Relaxed point defects in LaAg2Mg3 (P6/mmm)

Each is one defect in a periodic cell, named by the atoms that it adds and removes. Nearby atoms may have rearranged, and its site needn't be the most stable one. Unless it was free, the lattice is the bulk crystal's, which may come from another functional.

One Mg vacancy (Ag18La9Mg26), relaxed in r2SCAN:
53
Lattice="-8.8788 -5.1262 0 8.8788 -5.1262 0 0 0 13.7342" pbc="T T T"
Ag -2.988 -8.525 0.014
Ag 0.028 -6.854 0.014
Ag -5.919 -6.745 0
La 2.96 -5.126 0.011
Ag -5.919 -3.508 0
Ag 0.028 -3.399 0.014
Ag -2.988 -1.727 0.014
Mg 1.5 -7.853 2.289
Mg -1.48 -7.689 2.289
Mg -4.46 -7.526 2.289
Mg 0.051 -5.126 2.289
Mg 5.868 -5.126 2.289
Mg -4.46 -2.727 2.289
Mg -1.48 -2.563 2.289
Mg 1.5 -2.399 2.289
Ag -2.988 -8.525 4.564
Ag 0.028 -6.854 4.564
Ag -5.919 -6.745 4.578
La -2.916 -5.126 4.636
La 2.96 -5.126 4.567
La 8.835 -5.126 4.636
Ag -5.919 -3.508 4.578
Ag 0.028 -3.399 4.564
Ag -2.988 -1.727 4.564
Mg -4.444 -7.685 6.861
Mg -1.48 -7.689 6.864
Mg 1.485 -7.694 6.861
Mg -5.919 -5.126 6.913
Mg 0.014 -5.126 6.859
Mg 5.905 -5.126 6.859
Mg -4.444 -2.568 6.861
Mg -1.48 -2.563 6.864
Mg 1.485 -2.558 6.861
Ag 2.96 -8.514 9.156
Ag 0.008 -6.833 9.156
Ag 5.911 -6.833 9.156
La -2.949 -5.126 9.156
La 2.96 -5.126 9.156
La 8.868 -5.126 9.156
Ag 0.008 -3.419 9.156
Ag 5.911 -3.419 9.156
Ag 2.96 -1.739 9.156
Mg -1.48 -7.689 11.448
Mg -5.919 -5.126 11.399
Mg -1.48 -2.563 11.448
Mg -4.444 -7.685 11.451
Mg 1.485 -7.694 11.451
Mg 0.014 -5.126 11.453
Mg 5.905 -5.126 11.453
Mg -4.444 -2.568 11.451
Mg 1.485 -2.558 11.451
La -2.916 -5.126 13.677
La 8.835 -5.126 13.677
